Relaxed structures from a DFT study of CNH2 adsorbed on Sc/Si-terminated ScSi(010) (axes c < a < b)

They can include metastable forms and reference structures, such as a clean host or a free molecule. Learned potentials proposed many of the starting structures, and made any amorphous part.

A slab (CH2NSc32Si32), relaxed in rev-vdW-DF2 with the first 32 atoms held:
68
Lattice="10.8048 0 0 -0.896 10.7675 0 0 0 22.5" pbc="T T F"
Sc 0.619 0.673 6
Sc 6.022 0.673 6
Sc 3.096 3.365 6
Sc 8.499 3.365 6
Sc 0.171 6.057 6
Sc 5.574 6.057 6
Sc 2.648 8.749 6
Sc 8.051 8.749 6
Si 3.321 0.673 6.562
Si 8.723 0.673 6.562
Si 0.395 3.365 6.562
Si 5.798 3.365 6.562
Si 2.873 6.057 6.562
Si 8.275 6.057 6.562
Si -0.053 8.749 6.562
Si 5.35 8.749 6.562
Si 4.559 2.019 8.182
Si 9.961 2.019 8.182
Si 1.634 4.711 8.182
Si 7.036 4.711 8.182
Si 4.111 7.403 8.182
Si 9.514 7.403 8.182
Si 1.186 10.095 8.182
Si 6.588 10.095 8.182
Sc 1.858 2.019 8.744
Sc 7.26 2.019 8.744
Sc 4.335 4.711 8.744
Sc 9.738 4.711 8.744
Sc 1.41 7.403 8.744
Sc 6.812 7.403 8.744
Sc 3.887 10.095 8.744
Sc 9.289 10.095 8.744
Sc 4.556 2.027 10.924
Sc 1.643 4.697 10.923
Sc 7.028 4.714 10.924
Sc 4.126 7.395 10.923
Sc 9.977 1.993 10.986
Sc 9.507 7.421 10.969
Sc 1.168 10.1 10.969
Sc 6.616 10.082 10.986
Si 1.868 2.019 11.483
Si 7.251 2.028 11.503
Si 4.336 4.71 11.479
Si 9.739 4.71 11.48
Si 1.424 7.39 11.503
Si 6.814 7.393 11.484
Si 3.888 10.094 11.48
Si 9.295 10.09 11.461
Si 5.964 0.68 13.149
Si 3.096 3.361 13.133
Si 8.488 3.422 13.149
Si 0.182 6.011 13.133
Si 5.578 6.058 13.133
Si 2.695 8.742 13.133
Si 0.536 0.599 13.329
Si 8.118 8.838 13.328
Sc 3.262 0.671 13.565
Sc 8.629 0.759 13.637
Sc 0.401 3.321 13.574
Sc 5.785 3.377 13.573
Sc 2.892 6.039 13.565
Sc 8.273 6.115 13.566
Sc 5.395 8.747 13.574
Sc 0.009 8.692 13.694
C 9.257 10.126 14.383
N 9.899 9.533 15.576
H 9.236 9.007 16.155
H -0.436 10.234 16.159

A slab (CH2NSc32Si32), relaxed in rev-vdW-DF2 with the first 32 atoms held:
68
Lattice="10.8048 0 0 -0.896 10.7675 0 0 0 22.5" pbc="T T F"
Sc 0.619 0.673 6
Sc 6.022 0.673 6
Sc 3.096 3.365 6
Sc 8.499 3.365 6
Sc 0.171 6.057 6
Sc 5.574 6.057 6
Sc 2.648 8.749 6
Sc 8.051 8.749 6
Si 3.321 0.673 6.562
Si 8.723 0.673 6.562
Si 0.395 3.365 6.562
Si 5.798 3.365 6.562
Si 2.873 6.057 6.562
Si 8.275 6.057 6.562
Si -0.053 8.749 6.562
Si 5.35 8.749 6.562
Si 4.559 2.019 8.182
Si 9.961 2.019 8.182
Si 1.634 4.711 8.182
Si 7.036 4.711 8.182
Si 4.111 7.403 8.182
Si 9.514 7.403 8.182
Si 1.186 10.095 8.182
Si 6.588 10.095 8.182
Sc 1.858 2.019 8.744
Sc 7.26 2.019 8.744
Sc 4.335 4.711 8.744
Sc 9.738 4.711 8.744
Sc 1.41 7.403 8.744
Sc 6.812 7.403 8.744
Sc 3.887 10.095 8.744
Sc 9.289 10.095 8.744
Sc 4.557 2.035 10.934
Sc 9.95 1.998 10.928
Sc 7.023 4.705 10.939
Sc 4.113 7.419 10.944
Sc 1.199 10.097 10.943
Sc 6.605 10.094 10.935
Sc 1.617 4.722 10.959
Sc 9.533 7.374 10.982
Si 1.855 2.024 11.49
Si 7.254 2.016 11.493
Si 4.321 4.727 11.522
Si 9.707 4.67 11.456
Si 1.416 7.402 11.469
Si 6.818 7.398 11.5
Si 3.901 10.109 11.472
Si 9.298 10.079 11.508
Si 6.022 0.675 13.148
Si 8.489 3.356 13.147
Si 2.688 8.798 13.127
Si 0.619 0.671 13.151
Si 3.087 3.373 13.165
Si 0.147 6.019 13.216
Si 5.574 6.06 13.167
Si 8.055 8.742 13.159
Sc 0.377 3.341 13.549
Sc 3.323 0.682 13.569
Sc 8.71 0.673 13.575
Sc 5.801 3.351 13.579
Sc 8.28 6.046 13.595
Sc 0.005 8.701 13.65
Sc 5.35 8.757 13.569
Sc 2.811 6.126 13.682
C 0.892 7.092 14.682
N 1.714 6.398 15.648
H 1.303 5.539 16.034
H 2.011 6.996 16.423

A slab (CH2NSc32Si32), relaxed in rev-vdW-DF2 with the first 32 atoms held:
68
Lattice="10.8048 0 0 -0.896 10.7675 0 0 0 22.5" pbc="T T F"
Sc 0.619 0.673 6
Sc 6.022 0.673 6
Sc 3.096 3.365 6
Sc 8.499 3.365 6
Sc 0.171 6.057 6
Sc 5.574 6.057 6
Sc 2.648 8.749 6
Sc 8.051 8.749 6
Si 3.321 0.673 6.562
Si 8.723 0.673 6.562
Si 0.395 3.365 6.562
Si 5.798 3.365 6.562
Si 2.873 6.057 6.562
Si 8.275 6.057 6.562
Si -0.053 8.749 6.562
Si 5.35 8.749 6.562
Si 4.559 2.019 8.182
Si 9.961 2.019 8.182
Si 1.634 4.711 8.182
Si 7.036 4.711 8.182
Si 4.111 7.403 8.182
Si 9.514 7.403 8.182
Si 1.186 10.095 8.182
Si 6.588 10.095 8.182
Sc 1.858 2.019 8.744
Sc 7.26 2.019 8.744
Sc 4.335 4.711 8.744
Sc 9.738 4.711 8.744
Sc 1.41 7.403 8.744
Sc 6.812 7.403 8.744
Sc 3.887 10.095 8.744
Sc 9.289 10.095 8.744
Sc 4.544 2.034 10.914
Sc 7.05 4.763 10.934
Sc 4.111 7.366 10.933
Sc 1.147 10.086 10.945
Sc 6.597 10.101 10.922
Sc 10.005 2.017 10.957
Sc 1.652 4.693 10.954
Sc 9.504 7.412 10.953
Si 7.322 2.086 11.439
Si 3.842 10.046 11.409
Si 4.35 4.706 11.512
Si 9.755 4.712 11.496
Si 1.406 7.392 11.489
Si 6.806 7.426 11.524
Si 9.28 10.115 11.55
Si 1.877 1.994 11.561
Si 5.996 0.703 12.781
Si 2.641 8.732 13.138
Si 0.619 0.666 13.233
Si 3.121 3.349 13.199
Si 8.52 3.366 13.168
Si 0.179 6.052 13.17
Si 5.576 6.079 13.182
Si 8.049 8.756 13.175
Sc 5.835 3.348 13.534
Sc 0.4 3.369 13.606
Sc 2.885 6.054 13.588
Sc 8.281 6.056 13.586
Sc -0.048 8.738 13.595
Sc 5.346 8.911 13.622
Sc 3.507 0.635 13.722
Sc 8.5 0.65 13.713
C 6.138 0.239 14.581
N 5.037 0.67 15.52
H 5.252 1.514 16.065
H 3.978 10.705 16.218

A slab (CH2NSc32Si32), relaxed in rev-vdW-DF2 with the first 32 atoms held:
68
Lattice="10.8048 0 0 -0.896 10.7675 0 0 0 22.5" pbc="T T F"
Sc 0.619 0.673 6
Sc 6.022 0.673 6
Sc 3.096 3.365 6
Sc 8.499 3.365 6
Sc 0.171 6.057 6
Sc 5.574 6.057 6
Sc 2.648 8.749 6
Sc 8.051 8.749 6
Si 3.321 0.673 6.562
Si 8.723 0.673 6.562
Si 0.395 3.365 6.562
Si 5.798 3.365 6.562
Si 2.873 6.057 6.562
Si 8.275 6.057 6.562
Si -0.053 8.749 6.562
Si 5.35 8.749 6.562
Si 4.559 2.019 8.182
Si 9.961 2.019 8.182
Si 1.634 4.711 8.182
Si 7.036 4.711 8.182
Si 4.111 7.403 8.182
Si 9.514 7.403 8.182
Si 1.186 10.095 8.182
Si 6.588 10.095 8.182
Sc 1.858 2.019 8.744
Sc 7.26 2.019 8.744
Sc 4.335 4.711 8.744
Sc 9.738 4.711 8.744
Sc 1.41 7.403 8.744
Sc 6.812 7.403 8.744
Sc 3.887 10.095 8.744
Sc 9.289 10.095 8.744
Sc 4.553 2.016 10.934
Sc 9.956 2.008 10.938
Sc 1.646 4.705 10.906
Sc 7.025 4.712 10.94
Sc 4.137 7.405 10.945
Sc 9.504 7.418 10.944
Sc 1.184 10.103 10.933
Sc 6.585 10.086 10.944
Si 1.85 2.018 11.489
Si 7.258 2.016 11.492
Si 4.341 4.715 11.504
Si 9.733 4.689 11.5
Si 1.456 7.401 11.48
Si 6.811 7.393 11.518
Si 3.888 10.088 11.495
Si 9.279 10.1 11.495
Si 0.14 6.132 13.014
Si 3.103 3.341 13.105
Si 8.478 3.347 13.145
Si 0.608 0.703 13.161
Si 6.017 0.67 13.162
Si 5.548 6.055 13.186
Si 2.645 8.743 13.163
Si 8.034 8.749 13.187
Sc -0.066 8.808 13.538
Sc 3.315 0.665 13.568
Sc 8.72 0.671 13.584
Sc 5.791 3.357 13.576
Sc 0.418 3.478 13.65
Sc 8.281 6.043 13.607
Sc 5.338 8.746 13.595
Sc 2.726 5.975 13.713
C 0.68 5.373 14.657
N 1.477 6.083 15.644
H 1.165 7.015 15.94
H 1.646 5.519 16.479
